Relaxed surfaces of Si3As4 (I-42m)

Miller indices refer to the conventional cell with roughly a = 5.3 Å, c = 10.6 Å. A slab's termination, or an adsorbate's site, needn't be the most stable one. Unless it was free, the lattice is the bulk crystal's, which may come from another functional.

A (211) slab (40 As and 30 Si atoms), relaxed in r2SCAN+rVV10 with the first 28 atoms held:
70
Lattice="9.96 0 0 0.0132 13.0349 0 0 0 25.5008" pbc="T T F"
Si 2.139 5.432 10.636
Si 2.146 11.95 10.636
As 2.711 1.195 11.054
As 2.718 7.713 11.054
Si 8.536 0.001 11.217
Si 8.543 6.519 11.217
As 9.448 2.164 11.588
As 9.455 8.682 11.588
Si 4.98 1.088 11.798
Si 4.987 7.605 11.798
As 5.687 3.368 11.902
As 5.694 9.886 11.902
As 2.08 4.142 12.646
As 2.086 10.659 12.646
Si 7.828 3.261 12.96
Si 7.834 9.778 12.96
As 8.407 5.541 13.378
As 8.413 12.059 13.378
Si 4.271 4.347 13.541
Si 4.278 10.865 13.541
As 5.184 6.51 13.912
As 5.19 13.028 13.912
Si 0.715 5.434 14.122
Si 0.722 11.951 14.122
As 1.416 1.197 14.227
As 1.422 7.714 14.227
As 7.768 1.97 14.97
As 7.775 8.487 14.97
As 4.767 7.646 7.217
As 4.395 0.992 7.409
As 9.164 6.742 7.637
As 0.729 2.104 7.763
As 0.526 8.829 7.797
Si 3.196 6.099 7.871
As 7.455 3.562 7.978
Si 6.893 7.642 8.449
Si 5.269 11.834 8.372
Si 6.241 1.829 8.524
As 3.12 10.86 8.704
Si 2.764 2.149 8.847
Si 2.791 8.425 8.765
As 6.915 9.915 9.08
Si 9.318 3.054 9.323
As 3.815 4.316 9.364
Si 9.234 9.886 9.532
As 0.018 12.136 9.544
As 9.893 5.411 9.667
As 6.406 0.114 10.147
As 6.372 6.268 10.33
Si 3.561 0.992 15.321
Si 3.525 7.561 15.323
As 4.127 9.881 15.744
As 4.127 3.302 15.766
Si 9.877 2.128 15.929
Si 9.938 8.708 15.885
As 0.82 4.351 16.281
As 0.608 10.98 16.275
Si 6.426 3.105 16.515
Si 6.321 9.298 16.626
Si 8.45 12.045 16.799
Si 9.12 5.839 17.072
Si 5.708 7.038 17.247
As 3.82 12.62 17.153
Si 6.148 12.66 17.155
As 3.57 6.378 17.325
As 7.039 5.143 17.723
As 9.272 0.968 17.988
As 9.663 7.806 18.007
As 6.849 1.582 18.339
As 7.092 10.765 18.375

A (211) slab (20 As and 15 Si atoms), relaxed in r2SCAN+rVV10 with the first 13 atoms held:
35
Lattice="6.5175 0 0 -0.0101 9.96 0 0 0 25.2914" pbc="T T F"
As 5.319 2.71 10.845
Si 6.507 8.536 11.007
As 4.344 9.446 11.379
Si 5.424 4.979 11.588
As 3.144 5.684 11.693
As 2.374 2.075 12.436
Si 3.249 7.824 12.75
As 0.968 8.401 13.169
Si 2.166 4.267 13.331
As 0.002 5.177 13.703
Si 1.083 0.71 13.912
As 5.319 1.415 14.017
As 4.54 7.766 14.761
As 5.381 4.362 7.111
Si 1.316 4.549 7.129
As 4.796 0.611 7.835
As 3.201 7.399 7.822
Si 4.976 6.249 8.441
Si 4.481 2.791 8.651
As 2.208 3.408 8.902
Si 3.384 9.302 9.209
As 0.96 9.948 9.33
As 0.171 6.357 10.068
Si 1.049 2.093 10.447
Si 5.489 3.55 15.122
As 3.198 4.097 15.526
Si 4.268 9.909 15.689
As 2.086 0.906 16.08
Si 3.364 6.382 16.206
As 1.108 7.07 16.187
Si 1.03 9.095 17.324
As 6.164 3.47 17.37
Si 6.234 5.711 17.416
As 5.221 9.442 17.875
As 4.491 7.032 18.269

A (001) slab (32 As and 24 Si atoms), relaxed in r2SCAN+rVV10 with the first 18 atoms held:
56
Lattice="5.3256 0 0 0 10.6512 0 0 0 35.1577" pbc="T T F"
Si 2.663 0 14.919
Si 0 2.663 14.919
Si 2.663 5.326 14.919
Si 0 7.988 14.919
As 1.451 1.451 16.381
As 3.874 3.874 16.381
As 1.451 6.777 16.381
As 3.874 9.2 16.381
Si 0 0 17.579
Si 0 5.326 17.579
As 3.874 1.451 18.777
As 1.451 3.874 18.777
As 3.874 6.777 18.777
As 1.451 9.2 18.777
Si 2.663 0 20.239
Si 0 2.663 20.239
Si 2.663 5.326 20.239
Si 0 7.988 20.239
Si 0.672 0.767 7.528
As 3.833 1.469 8.115
As 0.912 4.455 8.104
As 4.389 6.23 8.13
As 1.383 9.224 8.105
Si 5.312 2.749 9.546
Si 2.658 5.326 9.584
Si 0.026 7.911 9.579
Si 2.659 10.638 9.57
As 1.179 1.243 11.009
As 4.148 9.419 11.013
As 4.035 4.08 11.074
As 1.289 6.568 11.08
Si 2.625 2.631 12.281
Si 2.7 8.017 12.275
As 4.109 1.201 13.458
As 1.195 4.114 13.458
As 4.131 6.536 13.456
As 1.221 9.449 13.454
As 1.195 1.212 21.699
As 4.109 4.125 21.7
As 1.221 6.528 21.704
As 4.131 9.44 21.701
Si 2.625 2.694 22.877
Si 2.7 7.96 22.883
As 4.035 1.246 24.084
As 1.179 4.082 24.148
As 4.148 6.558 24.145
As 1.289 9.409 24.078
Si 2.658 0 25.574
Si 5.312 2.577 25.612
Si 2.659 5.339 25.588
Si 0.026 8.066 25.579
As 3.833 3.857 27.042
As 4.389 9.746 27.028
As 0.912 0.871 27.053
As 1.383 6.753 27.052
Si 0.672 4.559 27.63
